Relaxed structures from a DFT study of the bcc Mo(110) / 44.3 O atoms per nm² / bcc W(110) junction

They can include metastable forms and reference structures, such as a clean host or a free molecule. Learned potentials proposed many of the starting structures, and made any amorphous part.

The stack (Mo44O25W40, net moment 0.4 μB), relaxed in r2SCAN under constraints:
109
Lattice="7.7401 0 0 2.58 7.2975 0 0 0 41" pbc="T T F"
Mo 3.87 0 6.5
Mo 1.29 0.912 6.5
Mo 6.45 1.824 6.5
Mo 3.87 2.737 6.5
Mo 1.29 3.649 6.5
Mo 6.45 4.561 6.5
Mo 3.87 5.473 6.5
Mo 9.03 6.385 6.5
Mo 0 0 8.722
Mo 5.16 0.912 8.722
Mo 2.58 1.824 8.722
Mo 7.74 2.737 8.722
Mo 5.16 3.649 8.722
Mo 2.58 4.561 8.722
Mo 7.74 5.473 8.722
Mo 5.16 6.385 8.722
Mo 1.286 0.93 10.934
Mo 3.864 2.743 10.94
Mo 6.449 4.563 10.94
Mo 3.877 5.457 10.92
Mo 9.016 6.389 10.933
Mo 3.866 0.014 10.951
Mo 6.45 1.821 10.95
Mo 9.021 3.649 10.957
Mo 2.629 7.245 13.097
Mo 5.129 1.018 13.239
Mo 2.548 1.878 13.197
Mo 5.116 3.711 13.159
Mo 2.534 4.606 13.191
Mo 7.712 5.489 13.154
Mo 5.126 6.434 13.168
Mo 7.694 2.776 13.264
O 6.914 1.139 14.508
Mo 8.817 6.584 15.282
Mo 3.661 0.082 15.387
Mo 3.782 2.846 15.387
Mo 6.426 4.695 15.354
Mo 3.765 5.609 15.436
Mo 1.179 1.199 15.451
Mo 8.982 3.83 15.514
O 5.592 3.125 16.34
O 2.802 1.395 16.571
O 5.396 5.91 16.57
O 2.714 6.956 16.58
O 5.342 0.528 16.692
O 8.06 2.447 16.724
O 8.2 5.256 16.713
O 3.072 4.117 16.873
Mo 6.219 2.033 17.855
Mo 8.951 6.763 18.122
O 4.682 2.397 18.701
Mo 3.282 3.941 18.899
O 7.114 3.52 18.962
O 2.309 5.471 19.025
O 2.362 0.047 19.077
O 7.39 0.917 19.089
O 1.945 2.692 19.191
O 4.927 4.885 19.208
O 7.432 6.287 19.179
Mo 1.397 1.074 19.938
Mo 6.572 4.888 19.921
O 2.982 1.395 21.518
O 5.785 3.377 21.521
O 3.131 4.154 21.475
O 8.141 5.03 21.517
O 3.172 7.003 21.506
O 5.693 0.524 21.607
O 8.284 2.308 21.603
O 5.743 5.97 21.588
W 7.336 0.882 22.842
W 4.782 1.813 22.806
W 2.229 2.751 22.822
W 4.752 4.53 22.824
W 2.215 5.445 22.756
W 7.394 6.391 22.847
W 7.374 3.607 22.877
W 4.792 7.258 22.863
W 6.006 0.081 25.077
W 3.426 0.997 25.064
W 0.852 1.896 25.073
W 6 2.818 25.069
W 3.421 3.736 25.069
W 8.594 4.645 25.063
W 6.011 5.545 25.072
W 3.42 6.462 25.06
W 2.119 0.106 27.327
W 7.281 1.02 27.326
W 4.698 1.931 27.328
W 2.119 2.844 27.324
W 7.279 3.755 27.327
W 4.698 4.669 27.325
W 2.118 5.579 27.325
W 7.277 6.492 27.325
W 5.985 0.112 29.571
W 3.405 1.024 29.571
W 0.825 1.936 29.571
W 5.985 2.848 29.571
W 3.405 3.76 29.571
W 8.565 4.673 29.571
W 5.985 5.585 29.571
W 3.405 6.497 29.571
W 2.115 0.112 31.817
W 7.275 1.024 31.817
W 4.695 1.936 31.817
W 2.115 2.848 31.817
W 7.275 3.76 31.817
W 4.695 4.673 31.817
W 2.115 5.585 31.817
W 7.275 6.497 31.817

One of the parted halves (Mo45O17), relaxed in r2SCAN with the first 16 atoms held:
62
Lattice="7.7401 0 0 2.58 7.2975 0 0 0 41" pbc="T T F"
Mo 3.87 0 6.5
Mo 1.29 0.912 6.5
Mo 6.45 1.824 6.5
Mo 3.87 2.737 6.5
Mo 1.29 3.649 6.5
Mo 6.45 4.561 6.5
Mo 3.87 5.473 6.5
Mo 9.03 6.385 6.5
Mo 0 0 8.722
Mo 5.16 0.912 8.722
Mo 2.58 1.824 8.722
Mo 7.74 2.737 8.722
Mo 5.16 3.649 8.722
Mo 2.58 4.561 8.722
Mo 7.74 5.473 8.722
Mo 5.16 6.385 8.722
Mo 3.873 0.008 10.947
Mo 1.283 0.917 10.945
Mo 6.45 1.824 10.944
Mo 3.865 2.744 10.932
Mo 6.455 4.561 10.944
Mo 3.87 5.464 10.931
Mo 9.032 6.378 10.928
Mo 9.02 3.642 10.957
Mo 5.14 0.949 13.135
Mo 7.713 5.465 13.149
Mo 5.112 6.396 13.147
Mo 7.73 0.033 13.173
Mo 2.561 1.88 13.175
Mo 7.737 2.753 13.248
Mo 5.164 3.656 13.177
Mo 2.559 4.591 13.183
Mo 3.68 0.059 15.217
Mo 8.943 6.455 15.248
Mo 1.125 1.039 15.444
Mo 3.846 2.882 15.356
Mo 6.437 4.668 15.423
Mo 8.986 3.765 15.46
Mo 3.809 5.591 15.466
O 5.581 3.127 16.479
O 5.396 0.459 16.594
O 2.94 1.394 16.555
O 2.702 6.872 16.63
O 8.165 5.141 16.749
O 5.544 6.019 16.742
O 8.143 2.213 17.003
O 3.125 4.048 16.959
Mo 6.125 1.895 17.897
Mo 3.83 0.322 18.013
Mo 8.86 6.668 18.14
O 2.01 0.317 18.842
O 4.29 2.09 18.765
Mo 0.661 1.566 18.932
Mo 3.227 3.885 18.889
O 2.283 5.448 19.03
O 7.053 3.273 19.135
O 7.176 6.244 19.372
O 6.791 0.756 19.595
O 1.901 2.913 19.638
O 4.675 4.476 19.98
Mo 6.485 4.691 20.166
O 6.986 4.496 21.754

One of the parted halves (O8W40), relaxed in r2SCAN with the first 16 atoms held:
48
Lattice="7.7401 0 0 2.58 7.2975 0 0 0 41" pbc="T T F"
W 5.201 0.91 29.846
W 2.621 1.822 29.846
W 7.781 2.734 29.846
W 5.201 3.646 29.846
W 2.621 4.558 29.846
W 7.781 5.471 29.846
W 5.201 6.383 29.846
W 2.621 7.295 29.846
W 1.331 0.91 32.092
W 6.491 1.822 32.092
W 3.911 2.734 32.092
W 1.331 3.646 32.092
W 6.491 4.558 32.092
W 3.911 5.471 32.092
W 9.071 6.383 32.092
W 6.491 7.295 32.092
O 7.487 0.409 21.905
O 4.907 1.32 21.906
O 2.326 2.234 21.905
O 7.485 3.145 21.906
O 4.907 4.057 21.906
O 2.325 4.969 21.905
O 7.487 5.882 21.906
O 4.905 6.792 21.906
W 1.397 0.809 23.094
W 6.557 1.722 23.094
W 3.977 2.634 23.094
W 1.397 3.546 23.094
W 6.557 4.459 23.094
W 3.977 5.37 23.094
W 9.138 6.283 23.094
W 6.557 7.195 23.094
W 5.223 0.878 25.341
W 2.643 1.791 25.341
W 7.803 2.703 25.341
W 5.223 3.615 25.341
W 2.642 4.527 25.341
W 7.803 5.439 25.341
W 5.223 6.352 25.341
W 2.643 7.264 25.341
W 1.334 0.903 27.601
W 6.494 1.815 27.601
W 3.914 2.727 27.601
W 1.334 3.639 27.601
W 6.495 4.552 27.601
W 3.914 5.463 27.601
W 9.075 6.376 27.601
W 6.494 7.288 27.601

One of the parted halves (Mo45O18), relaxed in r2SCAN with the first 16 atoms held:
63
Lattice="7.7401 0 0 2.58 7.2975 0 0 0 41" pbc="T T F"
Mo 3.87 0 6.5
Mo 1.29 0.912 6.5
Mo 6.45 1.824 6.5
Mo 3.87 2.737 6.5
Mo 1.29 3.649 6.5
Mo 6.45 4.561 6.5
Mo 3.87 5.473 6.5
Mo 9.03 6.385 6.5
Mo 0 0 8.722
Mo 5.16 0.912 8.722
Mo 2.58 1.824 8.722
Mo 7.74 2.737 8.722
Mo 5.16 3.649 8.722
Mo 2.58 4.561 8.722
Mo 7.74 5.473 8.722
Mo 5.16 6.385 8.722
Mo 3.874 0.01 10.948
Mo 1.285 0.93 10.936
Mo 3.865 2.738 10.938
Mo 6.451 4.563 10.939
Mo 3.879 5.451 10.924
Mo 9.024 6.391 10.929
Mo 6.453 1.827 10.953
Mo 9.019 3.649 10.956
Mo 7.716 5.472 13.149
Mo 5.121 6.42 13.141
Mo 2.631 7.242 13.115
Mo 5.132 1.006 13.217
Mo 2.546 1.867 13.176
Mo 5.125 3.708 13.186
Mo 2.551 4.601 13.177
Mo 7.705 2.778 13.277
O 6.942 1.141 14.565
Mo 3.642 0.073 15.289
Mo 8.826 6.579 15.264
Mo 3.765 2.816 15.358
Mo 6.441 4.745 15.359
Mo 1.133 1.172 15.479
Mo 9.058 3.819 15.49
Mo 3.784 5.617 15.476
O 5.536 3.176 16.335
O 5.275 0.416 16.718
O 2.808 1.296 16.672
O 8.249 5.209 16.683
O 2.659 6.891 16.653
O 8.139 2.502 16.839
O 5.517 6.008 16.768
O 3.099 4.039 16.907
Mo 6.376 2.45 17.887
Mo 3.735 0.162 18.143
Mo 8.855 6.551 18.136
O 4.491 1.959 18.601
Mo 3.281 3.764 18.898
O 7.09 0.861 19.047
O 2.231 5.282 19
O 7.214 5.829 19.075
O 2.242 0.306 19.236
Mo 6.536 4.022 19.55
O 2.245 2.752 19.925
O 4.712 4.323 19.952
Mo 0.911 1.342 20.196
O 7.502 2.938 20.657
O 0.958 0.581 21.67

One of the parted halves (O7W40), relaxed in r2SCAN with the first 16 atoms held:
47
Lattice="7.7401 0 0 2.58 7.2975 0 0 0 41" pbc="T T F"
W 5.201 0.91 29.846
W 2.621 1.822 29.846
W 7.781 2.734 29.846
W 5.201 3.646 29.846
W 2.621 4.558 29.846
W 7.781 5.471 29.846
W 5.201 6.383 29.846
W 2.621 7.295 29.846
W 1.331 0.91 32.092
W 6.491 1.822 32.092
W 3.911 2.734 32.092
W 1.331 3.646 32.092
W 6.491 4.558 32.092
W 3.911 5.471 32.092
W 9.071 6.383 32.092
W 6.491 7.295 32.092
O 7.461 0.413 21.921
O 4.881 1.299 21.907
O 2.301 2.271 21.899
O 7.442 3.19 21.911
O 4.913 4.083 21.922
O 2.301 5.029 21.911
O 4.937 6.812 21.907
W 1.404 0.837 23.096
W 6.535 1.723 23.099
W 3.951 2.638 23.096
W 1.351 3.615 23.064
W 6.534 4.472 23.141
W 3.986 5.395 23.099
W 9.135 6.311 23.142
W 6.579 7.167 23.088
W 5.218 0.882 25.345
W 2.64 1.797 25.324
W 7.802 2.707 25.341
W 5.22 3.62 25.334
W 2.64 4.53 25.341
W 5.222 6.359 25.345
W 2.641 7.269 25.334
W 7.801 5.444 25.367
W 1.335 0.905 27.602
W 6.495 1.819 27.595
W 3.914 2.728 27.603
W 1.336 3.638 27.6
W 6.493 4.556 27.601
W 3.912 5.465 27.596
W 9.072 6.379 27.601
W 6.492 7.294 27.6

One of the parted halves (O6W40), relaxed in r2SCAN with the first 16 atoms held:
46
Lattice="7.7401 0 0 2.58 7.2975 0 0 0 41" pbc="T T F"
W 5.201 0.91 29.846
W 2.621 1.822 29.846
W 7.781 2.734 29.846
W 5.201 3.646 29.846
W 2.621 4.558 29.846
W 7.781 5.471 29.846
W 5.201 6.383 29.846
W 2.621 7.295 29.846
W 1.331 0.91 32.092
W 6.491 1.822 32.092
W 3.911 2.734 32.092
W 1.331 3.646 32.092
W 6.491 4.558 32.092
W 3.911 5.471 32.092
W 9.071 6.383 32.092
W 6.491 7.295 32.092
O 7.467 0.454 21.925
O 4.825 1.436 21.925
O 7.492 3.215 21.909
O 2.342 4.945 21.906
O 7.447 5.915 21.925
O 4.838 6.811 21.91
W 1.344 0.819 23.143
W 6.524 1.807 23.074
W 1.427 3.519 23.081
W 6.564 4.512 23.144
W 3.992 5.332 23.082
W 9.12 6.307 23.089
W 6.488 7.256 23.074
W 3.958 2.663 23.219
W 7.8 2.708 25.344
W 2.635 4.536 25.349
W 7.8 5.447 25.318
W 5.216 6.354 25.345
W 2.636 7.27 25.319
W 5.22 0.879 25.351
W 2.636 1.795 25.36
W 5.22 3.622 25.359
W 1.332 0.906 27.604
W 6.494 1.813 27.593
W 3.911 2.732 27.604
W 1.33 3.643 27.593
W 6.492 4.554 27.603
W 3.912 5.469 27.593
W 9.074 6.377 27.609
W 6.496 7.287 27.593

One of the parted halves (Mo45O17), relaxed in r2SCAN with the first 16 atoms held:
62
Lattice="7.7401 0 0 2.58 7.2975 0 0 0 41" pbc="T T F"
Mo 3.87 0 6.5
Mo 1.29 0.912 6.5
Mo 6.45 1.824 6.5
Mo 3.87 2.737 6.5
Mo 1.29 3.649 6.5
Mo 6.45 4.561 6.5
Mo 3.87 5.473 6.5
Mo 9.03 6.385 6.5
Mo 0 0 8.722
Mo 5.16 0.912 8.722
Mo 2.58 1.824 8.722
Mo 7.74 2.737 8.722
Mo 5.16 3.649 8.722
Mo 2.58 4.561 8.722
Mo 7.74 5.473 8.722
Mo 5.16 6.385 8.722
Mo 3.875 0.012 10.947
Mo 1.292 0.933 10.936
Mo 3.865 2.742 10.943
Mo 6.45 4.565 10.933
Mo 3.883 5.458 10.921
Mo 9.021 6.394 10.933
Mo 6.458 1.832 10.957
Mo 9.02 3.653 10.958
Mo 5.126 6.432 13.148
Mo 2.625 7.239 13.1
Mo 5.139 1.014 13.215
Mo 2.554 1.877 13.181
Mo 5.12 3.715 13.185
Mo 2.534 4.595 13.177
Mo 7.703 5.476 13.154
Mo 7.679 2.769 13.259
O 6.911 1.135 14.513
Mo 8.796 6.592 15.246
Mo 3.875 2.872 15.348
Mo 3.575 0.12 15.397
Mo 6.445 4.724 15.393
Mo 1.217 1.132 15.466
Mo 1.351 3.823 15.478
Mo 3.789 5.613 15.453
O 5.585 3.202 16.448
O 2.699 6.928 16.614
O 5.297 0.55 16.664
O 8.204 5.229 16.657
O 5.399 5.958 16.705
O 3.021 4.085 16.829
O 8.112 2.356 16.851
Mo 3.254 0.812 17.799
Mo 6.268 1.967 17.866
Mo 8.945 6.805 18.108
Mo 1.01 1.823 18.715
O 4.402 2.167 18.676
Mo 3.084 3.772 18.811
O 7.086 6.555 18.895
O 1.907 0.211 19.01
O 7.222 3.472 18.978
O 2.202 5.356 18.955
O 7.049 0.816 19.39
O 4.715 4.634 19.604
Mo 6.476 4.969 19.722
O 1.96 2.889 19.982
O 6.932 5.026 21.33

One of the parted halves (O8W40), relaxed in r2SCAN with the first 16 atoms held:
48
Lattice="7.7401 0 0 2.58 7.2975 0 0 0 41" pbc="T T F"
W 5.201 0.91 29.846
W 2.621 1.822 29.846
W 7.781 2.734 29.846
W 5.201 3.646 29.846
W 2.621 4.558 29.846
W 7.781 5.471 29.846
W 5.201 6.383 29.846
W 2.621 7.295 29.846
W 1.331 0.91 32.092
W 6.491 1.822 32.092
W 3.911 2.734 32.092
W 1.331 3.646 32.092
W 6.491 4.558 32.092
W 3.911 5.471 32.092
W 9.071 6.383 32.092
W 6.491 7.295 32.092
O 7.487 0.407 21.906
O 4.908 1.318 21.907
O 2.326 2.231 21.906
O 7.487 3.143 21.907
O 4.907 4.055 21.907
O 2.326 4.968 21.906
O 7.487 5.88 21.907
O 4.906 6.791 21.907
W 1.398 0.808 23.095
W 6.559 1.721 23.095
W 3.979 2.632 23.095
W 1.398 3.544 23.095
W 6.559 4.457 23.095
W 3.978 5.368 23.095
W 9.139 6.281 23.095
W 6.558 7.194 23.095
W 5.224 0.877 25.342
W 2.643 1.789 25.341
W 7.803 2.702 25.342
W 5.223 3.614 25.342
W 2.643 4.526 25.342
W 7.803 5.438 25.341
W 5.223 6.35 25.342
W 2.644 7.263 25.341
W 1.335 0.902 27.601
W 6.495 1.814 27.601
W 3.914 2.726 27.601
W 1.335 3.639 27.601
W 6.495 4.551 27.601
W 3.915 5.463 27.601
W 9.075 6.375 27.601
W 6.495 7.287 27.601

One of the parted halves (Mo45O18), relaxed in r2SCAN with the first 16 atoms held:
63
Lattice="7.7401 0 0 2.58 7.2975 0 0 0 41" pbc="T T F"
Mo 3.87 0 6.5
Mo 1.29 0.912 6.5
Mo 6.45 1.824 6.5
Mo 3.87 2.737 6.5
Mo 1.29 3.649 6.5
Mo 6.45 4.561 6.5
Mo 3.87 5.473 6.5
Mo 9.03 6.385 6.5
Mo 0 0 8.722
Mo 5.16 0.912 8.722
Mo 2.58 1.824 8.722
Mo 7.74 2.737 8.722
Mo 5.16 3.649 8.722
Mo 2.58 4.561 8.722
Mo 7.74 5.473 8.722
Mo 5.16 6.385 8.722
Mo 3.873 0.011 10.948
Mo 1.284 0.93 10.936
Mo 3.865 2.738 10.938
Mo 6.45 4.563 10.939
Mo 3.878 5.451 10.924
Mo 9.023 6.392 10.929
Mo 6.452 1.827 10.953
Mo 9.018 3.649 10.956
Mo 7.714 5.473 13.149
Mo 5.119 6.421 13.141
Mo 2.629 7.242 13.115
Mo 5.131 1.006 13.217
Mo 2.543 1.868 13.177
Mo 5.123 3.708 13.186
Mo 2.55 4.602 13.177
Mo 7.703 2.778 13.277
O 6.94 1.142 14.565
Mo 3.64 0.074 15.29
Mo 8.823 6.58 15.265
Mo 3.762 2.817 15.358
Mo 6.438 4.746 15.359
Mo 1.13 1.172 15.479
Mo 9.055 3.82 15.49
Mo 3.781 5.619 15.476
O 5.532 3.178 16.335
O 5.274 0.419 16.718
O 2.805 1.298 16.672
O 8.243 5.209 16.683
O 2.656 6.892 16.653
O 8.137 2.502 16.837
O 5.515 6.009 16.768
O 3.094 4.04 16.906
Mo 6.373 2.451 17.886
Mo 3.734 0.161 18.142
Mo 8.846 6.549 18.136
O 4.487 1.96 18.601
Mo 3.275 3.762 18.898
O 7.084 0.859 19.045
O 2.222 5.278 19
O 7.209 5.828 19.081
O 2.238 0.304 19.236
Mo 6.531 4.021 19.55
O 2.241 2.749 19.924
O 4.705 4.325 19.949
Mo 0.905 1.338 20.192
O 7.499 2.935 20.655
O 0.947 0.575 21.666

One of the parted halves (O7W40), relaxed in r2SCAN with the first 16 atoms held:
47
Lattice="7.7401 0 0 2.58 7.2975 0 0 0 41" pbc="T T F"
W 5.201 0.91 29.846
W 2.621 1.822 29.846
W 7.781 2.734 29.846
W 5.201 3.646 29.846
W 2.621 4.558 29.846
W 7.781 5.471 29.846
W 5.201 6.383 29.846
W 2.621 7.295 29.846
W 1.331 0.91 32.092
W 6.491 1.822 32.092
W 3.911 2.734 32.092
W 1.331 3.646 32.092
W 6.491 4.558 32.092
W 3.911 5.471 32.092
W 9.071 6.383 32.092
W 6.491 7.295 32.092
O 7.462 0.467 21.913
O 2.357 2.252 21.907
O 7.46 3.148 21.922
O 4.881 4.036 21.908
O 2.301 5.007 21.901
O 7.442 5.926 21.912
O 4.913 6.819 21.922
W 1.406 0.833 23.1
W 6.555 1.75 23.143
W 3.999 2.606 23.089
W 1.403 3.573 23.097
W 6.535 4.459 23.1
W 3.951 5.374 23.097
W 9.092 6.351 23.065
W 6.534 7.208 23.142
W 2.643 1.798 25.346
W 7.801 2.708 25.335
W 5.218 3.618 25.346
W 2.64 4.532 25.324
W 7.802 5.443 25.342
W 5.22 6.356 25.335
W 2.64 7.266 25.341
W 5.221 0.882 25.368
W 1.332 0.904 27.596
W 6.492 1.818 27.601
W 3.912 2.732 27.6
W 1.335 3.641 27.602
W 6.495 4.555 27.596
W 3.914 5.465 27.603
W 9.076 6.374 27.6
W 6.493 7.292 27.601

One of the parted halves (Mo45O19), relaxed in r2SCAN with the first 16 atoms held:
64
Lattice="7.7401 0 0 2.58 7.2975 0 0 0 41" pbc="T T F"
Mo 3.87 0 6.5
Mo 1.29 0.912 6.5
Mo 6.45 1.824 6.5
Mo 3.87 2.737 6.5
Mo 1.29 3.649 6.5
Mo 6.45 4.561 6.5
Mo 3.87 5.473 6.5
Mo 9.03 6.385 6.5
Mo 0 0 8.722
Mo 5.16 0.912 8.722
Mo 2.58 1.824 8.722
Mo 7.74 2.737 8.722
Mo 5.16 3.649 8.722
Mo 2.58 4.561 8.722
Mo 7.74 5.473 8.722
Mo 5.16 6.385 8.722
Mo 1.287 0.928 10.933
Mo 3.865 2.741 10.939
Mo 6.45 4.563 10.941
Mo 3.881 5.444 10.918
Mo 9.023 6.388 10.926
Mo 3.872 0.011 10.954
Mo 6.451 1.823 10.956
Mo 9.016 3.645 10.961
Mo 5.122 6.418 13.146
Mo 2.641 7.228 13.091
Mo 5.125 1.004 13.215
Mo 2.558 1.877 13.179
Mo 5.128 3.707 13.193
Mo 2.54 4.598 13.179
Mo 7.711 5.465 13.15
Mo 7.707 2.781 13.279
O 6.965 1.109 14.534
Mo 8.838 6.54 15.248
Mo 3.628 0.062 15.292
Mo 1.149 1.177 15.443
Mo 3.763 2.89 15.37
Mo 6.436 4.75 15.395
Mo 9.005 3.818 15.533
Mo 3.794 5.595 15.494
O 5.546 3.165 16.431
O 5.387 0.574 16.583
O 2.856 1.366 16.647
O 2.697 6.931 16.625
O 8.207 5.267 16.745
O 8.041 2.395 16.8
O 5.513 6.019 16.765
O 3.112 4.086 16.984
Mo 6.257 2.05 17.796
Mo 3.971 0.435 18.101
Mo 8.905 6.745 18.093
O 4.396 2.24 18.745
Mo 3.24 3.934 18.915
O 6.911 3.53 18.98
O 2.202 5.476 19.044
O 2.367 0.193 19.301
O 7.251 0.918 19.263
O 7.325 6.386 19.437
O 1.976 2.895 19.838
O 4.611 4.688 19.964
Mo 1.158 1.255 20.096
Mo 6.451 4.839 20.097
O 6.974 4.459 21.648
O 1.105 0.872 21.727

One of the parted halves (O6W40), relaxed in r2SCAN with the first 16 atoms held:
46
Lattice="7.7401 0 0 2.58 7.2975 0 0 0 41" pbc="T T F"
W 5.201 0.91 29.846
W 2.621 1.822 29.846
W 7.781 2.734 29.846
W 5.201 3.646 29.846
W 2.621 4.558 29.846
W 7.781 5.471 29.846
W 5.201 6.383 29.846
W 2.621 7.295 29.846
W 1.331 0.91 32.092
W 6.491 1.822 32.092
W 3.911 2.734 32.092
W 1.331 3.646 32.092
W 6.491 4.558 32.092
W 3.911 5.471 32.092
W 9.071 6.383 32.092
W 6.491 7.295 32.092
O 5.578 0.381 21.925
O 2.935 1.362 21.925
O 8.144 2.302 21.91
O 5.535 3.199 21.925
O 2.899 4.17 21.906
O 5.491 5.899 21.91
W 3.879 0.009 23.075
W 1.318 0.997 23.143
W 6.495 1.858 23.075
W 3.863 2.807 23.088
W 8.991 3.782 23.082
W 6.418 4.601 23.144
W 3.816 5.596 23.082
W 9.025 6.451 23.219
W 2.606 1.845 25.32
W 7.766 2.761 25.346
W 5.182 3.668 25.318
W 2.607 4.578 25.349
W 5.182 6.407 25.345
W 0.026 0.022 25.36
W 5.182 0.938 25.351
W 7.762 5.492 25.36
W 3.908 0.006 27.593
W 1.329 0.912 27.604
W 6.486 1.828 27.593
W 3.908 2.739 27.609
W 1.33 3.647 27.593
W 6.489 4.562 27.603
W 3.912 5.473 27.593
W 9.07 6.384 27.604

One of the parted halves (Mo45O17, net moment 0.7 μB), relaxed in r2SCAN with the first 16 atoms held:
62
Lattice="7.7401 0 0 2.58 7.2975 0 0 0 41" pbc="T T F"
Mo 3.87 0 6.5
Mo 1.29 0.912 6.5
Mo 6.45 1.824 6.5
Mo 3.87 2.737 6.5
Mo 1.29 3.649 6.5
Mo 6.45 4.561 6.5
Mo 3.87 5.473 6.5
Mo 9.03 6.385 6.5
Mo 0 0 8.722
Mo 5.16 0.912 8.722
Mo 2.58 1.824 8.722
Mo 7.74 2.737 8.722
Mo 5.16 3.649 8.722
Mo 2.58 4.561 8.722
Mo 7.74 5.473 8.722
Mo 5.16 6.385 8.722
Mo 3.876 0.011 10.947
Mo 1.292 0.933 10.936
Mo 3.866 2.74 10.941
Mo 6.451 4.564 10.931
Mo 3.883 5.459 10.92
Mo 9.022 6.395 10.934
Mo 6.459 1.832 10.959
Mo 9.021 3.654 10.96
Mo 5.125 6.431 13.146
Mo 2.625 7.238 13.108
Mo 5.144 1.008 13.218
Mo 2.556 1.874 13.178
Mo 5.122 3.712 13.178
Mo 2.536 4.596 13.173
Mo 7.707 5.475 13.157
Mo 7.682 2.768 13.262
O 6.911 1.129 14.527
Mo 3.876 2.863 15.328
Mo 8.795 6.582 15.263
Mo 3.581 0.121 15.394
Mo 6.449 4.725 15.384
Mo 3.797 5.608 15.449
Mo 1.225 1.124 15.468
Mo 1.361 3.819 15.47
O 5.598 3.188 16.416
O 2.712 6.931 16.609
O 5.282 0.522 16.72
O 8.191 5.195 16.657
O 5.406 5.958 16.714
O 3.036 4.047 16.836
O 8.147 2.366 16.856
Mo 3.253 0.719 17.81
Mo 6.29 1.993 17.831
Mo 8.953 6.694 18.117
Mo 1.009 1.727 18.707
O 4.406 2.09 18.654
Mo 3.108 3.695 18.815
O 2.196 5.281 18.945
O 1.883 0.112 19.012
O 7.234 3.462 18.97
O 7.069 6.495 18.962
O 7.036 0.807 19.372
O 4.708 4.549 19.645
Mo 6.468 4.912 19.766
O 1.947 2.818 19.958
O 6.933 4.929 21.373
